Relaxed structures: P6322 BaAl2O4(0001) on P63/mmc K3Bi(0001)

4 cells of BaAl2O4(0001) on 3 of K3Bi(0001), with [2-1-10] along [1-100]; the film is strained by +2.4% and +2.4% in the plane and −1.0% along its normal. The learned potential PET-MAD placed the film on the substrate, for up to three pairs of terminations. DFT then relaxed up to 6 Å on each side of the interface, with the rest of the substrate held and the rest of the film rigid, and the same atoms of each slab alone.

The interface (40 Al, 20 Ba, 15 Bi, 45 K and 80 O atoms), relaxed in r2SCAN+rVV10:
200
Lattice="0 10.615 0 -9.1929 -5.3075 0 0 0 60.48" pbc="T T F"
K -9.187 -1.766 6.825
K -3.059 -1.766 6.825
K -6.123 3.541 6.825
Bi -6.122 -3.533 8.592
Bi -9.186 1.774 8.592
Bi -3.058 1.774 8.592
K -6.122 0.002 8.665
K -9.186 5.31 8.665
K -3.058 5.31 8.665
K -3.068 -1.77 10.472
K -6.132 3.537 10.472
K -0.004 3.537 10.472
K -6.129 -3.538 12.276
K -3.064 1.769 12.276
K 0 7.077 12.276
Bi -3.064 -1.769 14.09
K -6.129 0 14.09
K 0 0 14.09
Bi -6.129 3.538 14.09
Bi 0 3.538 14.09
K -3.064 5.308 14.09
K -6.129 -3.538 15.905
K -3.064 1.769 15.905
K 0 7.077 15.905
K -3.064 -1.769 17.704
K -6.129 3.538 17.704
K 0 3.538 17.704
Bi -6.129 -3.538 19.519
K -6.129 0 19.519
K 0 0 19.519
Bi -3.064 1.769 19.519
K -3.064 5.308 19.519
Bi 0 7.077 19.519
K -3.064 -1.769 21.334
K -6.129 3.538 21.334
K 0 3.538 21.334
K -6.129 -3.538 23.132
K -3.064 1.769 23.132
K 0 7.077 23.132
Bi -3.064 -1.769 24.947
K -6.129 0 24.947
K 0 0 24.947
Bi -6.129 3.538 24.947
Bi 0 3.538 24.947
K -3.064 5.308 24.947
K -6.129 -3.538 26.762
K -3.064 1.769 26.762
K 0 7.077 26.762
K -6.343 3.38 28.37
K -9.034 -1.965 28.565
K -3.057 -1.362 28.76
K -2.883 5.402 29.339
Bi -6.706 6.649 30.228
Bi -8.846 1.338 30.376
Bi -3.016 2.11 30.376
K -5.562 -0.268 31.373
K -6.159 3.325 31.374
K -0.397 10.021 31.365
K -0.019 3.464 31.879
K -4.139 6.181 32.282
Al -3.074 3.309 33.167
Al -7.444 6.189 33.215
Al -7.811 0.882 33.255
O -1.902 4.609 33.363
O -7.398 -0.818 33.532
O -9.041 -3.805 33.632
O -6.37 1.803 33.625
O -4.607 4.036 33.622
O -1.624 -0.753 33.687
O -7.414 4.5 33.684
Al -2.988 -1.725 33.781
O -4.561 -1.109 33.772
O -6.141 -3.538 33.942
Al -6.129 -1.813 34.232
O -9.138 1.427 34.21
O -2.744 1.952 34.188
Al -6.13 3.433 34.216
O -2.807 7.257 34.162
Al -1.371 0.891 34.26
Al -1.528 6.031 34.303
Ba -4.652 0.862 35.918
Ba -9.058 3.523 35.924
Ba -9.164 -1.891 36.04
O -6.194 -1.707 35.96
O -1.234 0.662 35.977
O -6.094 3.393 35.956
O -1.658 5.637 35.99
Ba -4.541 5.963 36.045
Al -6.099 -1.906 37.686
Al -1.488 0.721 37.694
Al -6.101 3.38 37.712
Al -1.506 6.015 37.687
O -7.507 -2.882 38.162
O -6.221 -0.228 38.162
O -2.911 -0.229 38.162
O -9.161 -0.017 38.161
O -7.507 2.425 38.162
O -1.624 2.426 38.162
O -4.564 2.637 38.161
O -6.221 5.08 38.162
O -2.911 5.079 38.162
O -9.161 5.29 38.161
O -1.624 7.733 38.162
O -4.564 7.944 38.161
Al -7.63 0.727 38.624
Al -3.033 3.381 38.624
Al -7.63 6.034 38.624
Al -3.033 8.688 38.624
Ba -9.161 -1.927 40.355
O -7.632 0.728 40.357
Ba -4.565 0.727 40.355
Ba -9.161 3.38 40.355
O -3.035 3.382 40.357
O -7.632 6.035 40.357
Ba -4.565 6.034 40.355
O -3.035 8.689 40.357
Al -7.63 0.729 42.09
Al -3.034 3.382 42.09
Al -7.63 6.036 42.09
Al -3.034 8.69 42.09
O -6.22 1.685 42.549
O -1.624 4.338 42.549
O -6.22 6.992 42.549
O -1.624 9.646 42.549
O -9.162 -3.836 42.551
O -4.566 -1.182 42.551
O -7.508 -0.97 42.551
O -9.162 1.472 42.551
O -2.912 1.684 42.551
O -4.566 4.125 42.551
O -7.508 4.338 42.551
O -2.912 6.991 42.551
Al -6.098 -1.925 43.011
Al -1.502 0.729 43.011
Al -6.098 3.382 43.011
Al -1.502 6.036 43.011
Ba -9.161 -1.925 44.743
O -6.099 -1.926 44.744
Ba -4.565 0.728 44.743
O -1.503 0.727 44.744
Ba -9.161 3.382 44.743
O -6.099 3.381 44.744
Ba -4.565 6.036 44.743
O -1.503 6.035 44.744
Al -6.097 -1.927 46.477
Al -1.501 0.727 46.477
Al -6.097 3.381 46.477
Al -1.501 6.034 46.477
O -7.507 -2.882 46.938
O -6.221 -0.228 46.938
O -2.911 -0.229 46.938
O -9.161 -0.017 46.936
O -7.507 2.425 46.938
O -1.624 2.426 46.938
O -4.564 2.637 46.936
O -6.221 5.08 46.938
O -2.911 5.079 46.938
O -9.161 5.29 46.936
O -1.624 7.733 46.938
O -4.564 7.944 46.936
Al -7.63 0.727 47.399
Al -3.033 3.381 47.399
Al -7.63 6.034 47.399
Al -3.033 8.688 47.399
Ba -9.161 -1.925 49.125
O -7.633 0.723 49.133
Ba -4.565 0.729 49.125
Ba -9.161 3.383 49.125
O -3.037 3.377 49.133
O -7.633 6.031 49.133
Ba -4.565 6.037 49.125
O -3.037 8.684 49.133
Al -7.633 0.734 50.869
Al -3.036 3.388 50.869
Al -7.633 6.042 50.869
Al -3.036 8.696 50.869
O -9.17 -3.826 51.328
O -4.574 -1.173 51.328
O -7.509 -0.966 51.342
O -9.17 1.481 51.328
O -6.221 1.696 51.325
O -2.913 1.687 51.342
O -4.574 4.135 51.328
O -7.509 4.341 51.342
O -1.624 4.35 51.325
O -6.221 7.003 51.325
O -2.913 6.995 51.342
O -1.624 9.657 51.325
Al -6.098 -1.919 51.906
Al -1.502 0.735 51.906
Al -6.098 3.388 51.906
Al -1.502 6.042 51.906
Ba -9.172 -1.917 53.33
Ba -4.576 0.737 53.33
Ba -9.172 3.391 53.33
Ba -4.576 6.045 53.33
O -6.085 -1.931 53.631
O -1.488 0.723 53.631
O -6.085 3.377 53.631
O -1.488 6.03 53.631

The strained slab of P6322 BaAl2O4(0001) alone (40 Al, 20 Ba and 80 O atoms), relaxed in r2SCAN+rVV10:
140
Lattice="0 10.615 0 -9.1929 -5.3075 0 0 0 33.6" pbc="T T F"
Al -7.603 0.71 6.811
Al -3.007 3.364 6.813
Al -7.604 6.017 6.811
Al -3.007 8.671 6.811
O -9.125 -3.898 7.014
O -4.528 -1.245 7.016
O -7.452 -0.962 6.961
O -9.125 1.409 7.015
O -6.234 1.677 7.005
O -2.856 1.692 6.963
O -4.529 4.063 7.015
O -7.452 4.346 6.962
O -1.638 4.33 7.007
O -6.235 6.984 7.005
O -2.856 6.999 6.959
O -1.638 9.638 7.004
Al -6.08 -1.94 7.407
Al -1.483 0.713 7.407
Al -6.08 3.368 7.407
Al -1.483 6.021 7.407
Ba -9.142 -1.939 9.132
O -6.11 -1.921 9.148
Ba -4.546 0.716 9.132
O -1.51 0.732 9.148
Ba -9.143 3.37 9.133
O -6.108 3.387 9.148
Ba -4.546 6.024 9.132
O -1.513 6.043 9.148
Al -6.093 -1.928 10.88
Al -1.496 0.726 10.88
Al -6.093 3.38 10.88
Al -1.497 6.034 10.88
O -7.503 -2.883 11.341
O -6.216 -0.229 11.341
O -2.906 -0.229 11.341
O -9.156 -0.018 11.339
O -7.503 2.424 11.341
O -1.62 2.425 11.341
O -4.56 2.636 11.339
O -6.216 5.079 11.341
O -2.906 5.078 11.341
O -9.156 5.29 11.339
O -1.62 7.733 11.341
O -4.56 7.944 11.339
Al -7.625 0.726 11.802
Al -3.029 3.38 11.802
Al -7.625 6.034 11.802
Al -3.029 8.687 11.802
Ba -9.157 -1.928 13.534
O -7.627 0.727 13.536
Ba -4.56 0.726 13.534
Ba -9.157 3.38 13.534
O -3.031 3.381 13.536
O -7.627 6.035 13.536
Ba -4.56 6.033 13.534
O -3.031 8.688 13.536
Al -7.625 0.728 15.269
Al -3.029 3.382 15.269
Al -7.625 6.035 15.269
Al -3.029 8.689 15.269
O -9.158 -3.836 15.73
O -4.561 -1.183 15.73
O -7.504 -0.971 15.73
O -9.158 1.471 15.73
O -6.215 1.684 15.728
O -2.907 1.683 15.73
O -4.561 4.125 15.73
O -7.504 4.337 15.73
O -1.619 4.338 15.728
O -6.215 6.991 15.728
O -2.907 6.991 15.73
O -1.619 9.645 15.728
Al -6.094 -1.926 16.189
Al -1.498 0.728 16.189
Al -6.094 3.382 16.189
Al -1.498 6.035 16.189
Ba -9.157 -1.926 17.922
O -6.095 -1.927 17.923
Ba -4.56 0.728 17.922
O -1.499 0.727 17.923
Ba -9.157 3.381 17.922
O -6.095 3.381 17.923
Ba -4.56 6.035 17.922
O -1.499 6.034 17.923
Al -6.093 -1.928 19.656
Al -1.496 0.726 19.656
Al -6.093 3.38 19.656
Al -1.496 6.033 19.656
O -7.503 -2.883 20.117
O -6.216 -0.229 20.116
O -2.906 -0.229 20.117
O -9.156 -0.018 20.115
O -7.503 2.424 20.117
O -1.62 2.425 20.116
O -4.56 2.636 20.115
O -6.216 5.079 20.116
O -2.906 5.078 20.117
O -9.156 5.29 20.115
O -1.62 7.733 20.116
O -4.56 7.944 20.115
Al -7.625 0.726 20.578
Al -3.029 3.38 20.578
Al -7.625 6.034 20.578
Al -3.029 8.687 20.578
Ba -9.157 -1.925 22.304
O -7.628 0.722 22.312
Ba -4.56 0.728 22.304
Ba -9.157 3.382 22.304
O -3.032 3.376 22.312
O -7.628 6.03 22.312
Ba -4.56 6.036 22.304
O -3.032 8.684 22.312
Al -7.628 0.734 24.048
Al -3.032 3.388 24.048
Al -7.628 6.041 24.048
Al -3.032 8.695 24.048
O -9.166 -3.827 24.507
O -4.569 -1.173 24.507
O -7.505 -0.967 24.521
O -9.166 1.48 24.507
O -6.216 1.695 24.504
O -2.909 1.687 24.521
O -4.569 4.134 24.507
O -7.505 4.34 24.521
O -1.62 4.349 24.504
O -6.216 7.003 24.504
O -2.909 6.994 24.521
O -1.62 9.656 24.504
Al -6.094 -1.92 25.085
Al -1.497 0.734 25.085
Al -6.094 3.388 25.085
Al -1.497 6.041 25.085
Ba -9.168 -1.917 26.509
Ba -4.571 0.737 26.509
Ba -9.168 3.39 26.509
Ba -4.571 6.044 26.509
O -6.08 -1.932 26.81
O -1.484 0.722 26.81
O -6.08 3.376 26.81
O -1.484 6.03 26.81

The interface (40 Al, 20 Ba, 15 Bi, 45 K and 80 O atoms), relaxed in r2SCAN+rVV10:
200
Lattice="0 10.615 0 -9.1929 -5.3075 0 0 0 61.44" pbc="T T F"
K -9.187 -1.766 6.942
K -3.059 -1.766 6.942
K -6.123 3.541 6.942
Bi -6.122 -3.533 8.709
Bi -9.186 1.774 8.709
Bi -3.058 1.774 8.709
K -6.122 0.002 8.782
K -9.186 5.31 8.782
K -3.058 5.31 8.782
K -3.068 -1.77 10.589
K -6.132 3.537 10.589
K -0.004 3.537 10.589
K -6.129 -3.538 12.393
K -3.064 1.769 12.393
K 0 7.077 12.393
Bi -3.064 -1.769 14.208
K -6.129 0 14.208
K 0 0 14.208
Bi -6.129 3.538 14.208
Bi 0 3.538 14.208
K -3.064 5.308 14.208
K -6.129 -3.538 16.023
K -3.064 1.769 16.023
K 0 7.077 16.023
K -3.064 -1.769 17.821
K -6.129 3.538 17.821
K 0 3.538 17.821
Bi -6.129 -3.538 19.636
K -6.129 0 19.636
K 0 0 19.636
Bi -3.064 1.769 19.636
K -3.064 5.308 19.636
Bi 0 7.077 19.636
K -3.064 -1.769 21.451
K -6.129 3.538 21.451
K 0 3.538 21.451
K -6.129 -3.538 23.249
K -3.064 1.769 23.249
K 0 7.077 23.249
Bi -3.064 -1.769 25.064
K -6.129 0 25.064
K 0 0 25.064
Bi -6.129 3.538 25.064
Bi 0 3.538 25.064
K -3.064 5.308 25.064
K -6.129 -3.538 26.879
K -3.064 1.769 26.879
K 0 7.077 26.879
K -0.097 3.019 28.744
K -6.508 3.892 28.744
K -2.556 9.012 28.739
K -6.114 0.005 29.437
K -3.046 5.305 30.468
Bi -6.25 -3.571 30.555
Bi -2.944 1.664 30.552
Bi -9.148 1.926 30.558
K -9.168 5.32 31.744
K -3.813 -1.656 32.08
K -8.655 -1.125 32.085
K -5.82 2.791 32.089
O -4.091 -2.084 34.543
O -8.893 -0.668 34.542
O -5.268 2.784 34.543
O -9.149 5.316 34.489
Ba -1.377 2.535 34.691
Ba -6.24 5.291 34.687
Ba -1.422 8.122 34.686
Ba -6.07 0.005 34.946
Al -4.437 -2.546 36.183
Al -9.106 -0.134 36.183
Al -4.688 2.704 36.181
Al -9.143 5.316 36.235
O -6.053 -3.279 36.478
O -8.931 1.632 36.475
O -3.248 1.665 36.465
O -4.426 4.375 36.717
O -1.486 4.556 36.725
O -3.114 7.011 36.711
O -8.977 -3.604 36.759
O -1.496 -0.699 36.764
O -7.754 4.328 36.757
O -4.463 -0.972 37.011
O -7.724 -0.899 37.001
O -6.037 1.892 37.008
Al -7.548 -2.642 37.201
Al -3.045 0.059 37.202
Al -7.636 2.61 37.201
Al -3.01 5.316 37.18
O -7.457 -2.808 38.931
O -2.947 0.234 38.931
O -7.832 2.616 38.931
Ba -1.49 2.66 38.943
Ba -6.073 5.33 38.94
O -3.016 5.323 38.924
Ba -1.471 7.962 38.939
Ba -6.077 0.01 39.002
Al -7.61 -2.642 40.66
Al -3.013 0.012 40.66
Al -7.61 2.665 40.66
Al -3.013 5.319 40.66
O -7.732 -4.342 41.119
O -6.077 -1.899 41.121
O -9.019 -1.686 41.121
O -3.135 -1.688 41.119
O -1.481 0.755 41.121
O -7.732 0.966 41.119
O -4.423 0.968 41.121
O -6.077 3.408 41.121
O -9.019 3.622 41.121
O -3.135 3.619 41.119
O -1.481 6.062 41.121
O -4.423 6.275 41.121
Al -9.142 0.012 41.582
Al -4.545 2.666 41.582
Al -9.142 5.319 41.582
Al -4.545 7.973 41.582
O -9.142 0.014 43.315
Ba -6.078 0.011 43.313
O -4.545 2.668 43.315
Ba -1.481 2.665 43.313
O -9.142 5.322 43.315
Ba -6.078 5.319 43.313
O -4.545 7.975 43.315
Ba -1.481 7.972 43.313
Al -9.143 0.013 45.048
Al -4.547 2.667 45.048
Al -9.143 5.321 45.048
Al -4.547 7.974 45.048
O -9.021 -3.596 45.509
O -6.08 -3.384 45.507
O -7.733 -0.942 45.509
O -4.424 -0.942 45.509
O -1.483 -0.73 45.507
O -9.021 1.712 45.509
O -3.136 1.712 45.509
O -6.08 1.924 45.507
O -7.733 4.366 45.509
O -4.424 4.365 45.509
O -1.483 4.577 45.507
O -3.136 7.019 45.509
Al -7.611 -2.64 45.969
Al -3.014 0.013 45.969
Al -7.611 2.667 45.969
Al -3.014 5.321 45.969
O -7.609 -2.64 47.702
Ba -6.079 0.012 47.701
O -3.013 0.014 47.702
O -7.609 2.667 47.702
Ba -1.483 2.666 47.701
Ba -6.079 5.319 47.701
O -3.013 5.321 47.702
Ba -1.483 7.973 47.701
Al -7.61 -2.642 49.435
Al -3.013 0.012 49.435
Al -7.61 2.665 49.435
Al -3.013 5.319 49.435
O -7.732 -4.342 49.894
O -6.077 -1.899 49.896
O -9.019 -1.686 49.896
O -3.135 -1.688 49.894
O -1.481 0.755 49.896
O -7.732 0.966 49.894
O -4.423 0.968 49.896
O -6.077 3.408 49.896
O -9.019 3.622 49.896
O -3.135 3.619 49.894
O -1.481 6.062 49.896
O -4.423 6.275 49.896
Al -9.142 0.012 50.357
Al -4.545 2.666 50.357
Al -9.142 5.319 50.357
Al -4.545 7.973 50.357
O -9.139 0.011 52.088
Ba -6.077 0.015 52.12
O -4.543 2.664 52.088
Ba -1.48 2.669 52.12
O -9.139 5.318 52.088
Ba -6.077 5.322 52.12
O -4.543 7.972 52.088
Ba -1.48 7.976 52.12
Al -9.143 0.018 53.831
Al -4.546 2.672 53.831
Al -9.143 5.325 53.831
Al -4.546 7.979 53.831
O -8.979 -3.603 54.239
O -6.088 -3.333 54.246
O -4.382 -0.949 54.239
O -1.491 -0.679 54.246
O -8.979 1.705 54.239
O -6.088 1.974 54.246
O -4.382 4.359 54.239
O -1.491 4.628 54.246
O -7.766 -0.964 54.254
O -3.17 1.69 54.254
O -7.766 4.343 54.254
O -3.17 6.997 54.254
Al -7.612 -2.635 54.446
Al -3.015 0.019 54.446
Al -7.612 2.673 54.446
Al -3.015 5.327 54.446

The strained slab of P6322 BaAl2O4(0001) alone (40 Al, 20 Ba and 80 O atoms), relaxed in r2SCAN+rVV10:
140
Lattice="0 10.615 0 -9.1929 -5.3075 0 0 0 33.6" pbc="T T F"
O -4.191 -2.099 6.838
O -8.854 -0.558 6.834
O -5.184 2.708 6.837
O -9.144 5.321 6.86
Ba -1.152 2.638 7.045
Ba -6.255 5.056 7.047
Ba -1.613 8.273 7.046
Ba -6.071 0.014 7.157
Al -4.505 -2.559 8.489
Al -9.083 -0.055 8.486
Al -4.626 2.656 8.486
Al -9.136 5.322 8.598
O -6.089 -3.32 8.81
O -8.945 1.697 8.804
O -3.177 1.659 8.797
O -4.397 4.346 9.01
O -1.463 4.601 9.017
O -3.151 7.015 9.005
O -8.991 -3.591 9.121
O -1.486 -0.714 9.127
O -7.732 4.348 9.119
O -4.455 -0.977 9.312
O -7.729 -0.888 9.299
O -6.021 1.906 9.308
Al -7.55 -2.627 9.535
Al -3.043 0.055 9.537
Al -7.619 2.618 9.535
Al -3.005 5.322 9.486
O -3.01 5.329 11.238
O -7.445 -2.782 11.26
Ba -6.071 0.017 11.314
O -2.961 0.239 11.26
O -7.815 2.607 11.259
Ba -1.502 2.668 11.271
Ba -6.059 5.351 11.269
Ba -1.459 7.953 11.269
Al -7.605 -2.635 12.986
Al -3.009 0.019 12.986
Al -7.605 2.672 12.986
Al -3.009 5.326 12.986
O -7.727 -4.335 13.445
O -6.073 -1.892 13.447
O -9.015 -1.679 13.447
O -3.131 -1.681 13.445
O -1.476 0.762 13.447
O -7.727 0.973 13.445
O -4.418 0.975 13.447
O -6.073 3.416 13.447
O -9.015 3.629 13.447
O -3.131 3.627 13.445
O -1.476 6.069 13.447
O -4.418 6.282 13.447
Al -9.137 0.019 13.908
Al -4.541 2.673 13.908
Al -9.137 5.327 13.908
Al -4.541 7.98 13.908
O -9.137 0.021 15.641
Ba -6.073 0.018 15.639
O -4.541 2.675 15.641
Ba -1.476 2.672 15.639
O -9.137 5.329 15.641
Ba -6.073 5.326 15.639
O -4.541 7.983 15.641
Ba -1.476 7.98 15.639
Al -9.139 0.02 17.374
Al -4.542 2.674 17.374
Al -9.139 5.328 17.374
Al -4.542 7.982 17.374
O -9.016 -3.589 17.835
O -6.075 -3.377 17.833
O -7.728 -0.934 17.835
O -4.42 -0.935 17.835
O -1.479 -0.723 17.833
O -9.016 1.719 17.835
O -3.132 1.719 17.835
O -6.075 1.931 17.833
O -7.728 4.373 17.835
O -4.42 4.373 17.835
O -1.479 4.585 17.833
O -3.132 7.027 17.835
Al -7.606 -2.633 18.295
Al -3.01 0.021 18.295
Al -7.606 2.674 18.295
Al -3.01 5.328 18.295
O -7.605 -2.633 20.028
Ba -6.074 0.019 20.027
O -3.008 0.021 20.028
O -7.605 2.675 20.028
Ba -1.478 2.673 20.027
Ba -6.074 5.327 20.027
O -3.008 5.328 20.028
Ba -1.478 7.98 20.027
Al -7.605 -2.635 21.761
Al -3.009 0.019 21.761
Al -7.605 2.672 21.761
Al -3.009 5.326 21.761
O -7.727 -4.335 22.22
O -6.073 -1.892 22.222
O -9.015 -1.679 22.222
O -3.131 -1.681 22.22
O -1.476 0.762 22.222
O -7.727 0.973 22.22
O -4.418 0.975 22.222
O -6.073 3.416 22.222
O -9.015 3.629 22.222
O -3.131 3.627 22.22
O -1.476 6.069 22.222
O -4.418 6.282 22.222
Al -9.137 0.019 22.683
Al -4.541 2.673 22.683
Al -9.137 5.327 22.683
Al -4.541 7.98 22.683
O -9.134 0.018 24.414
Ba -6.072 0.022 24.446
O -4.538 2.672 24.414
Ba -1.475 2.676 24.446
O -9.134 5.325 24.414
Ba -6.072 5.33 24.446
O -4.538 7.979 24.414
Ba -1.475 7.983 24.446
Al -9.138 0.025 26.157
Al -4.542 2.679 26.157
Al -9.138 5.332 26.157
Al -4.542 7.986 26.157
O -8.974 -3.595 26.564
O -6.083 -3.326 26.572
O -7.762 -0.957 26.58
O -4.378 -0.942 26.564
O -1.487 -0.672 26.572
O -8.974 1.712 26.564
O -3.165 1.697 26.58
O -6.083 1.982 26.572
O -7.762 4.351 26.58
O -4.378 4.366 26.564
O -1.487 4.635 26.572
O -3.165 7.004 26.58
Al -7.607 -2.627 26.771
Al -3.01 0.026 26.771
Al -7.607 2.68 26.771
Al -3.01 5.334 26.771
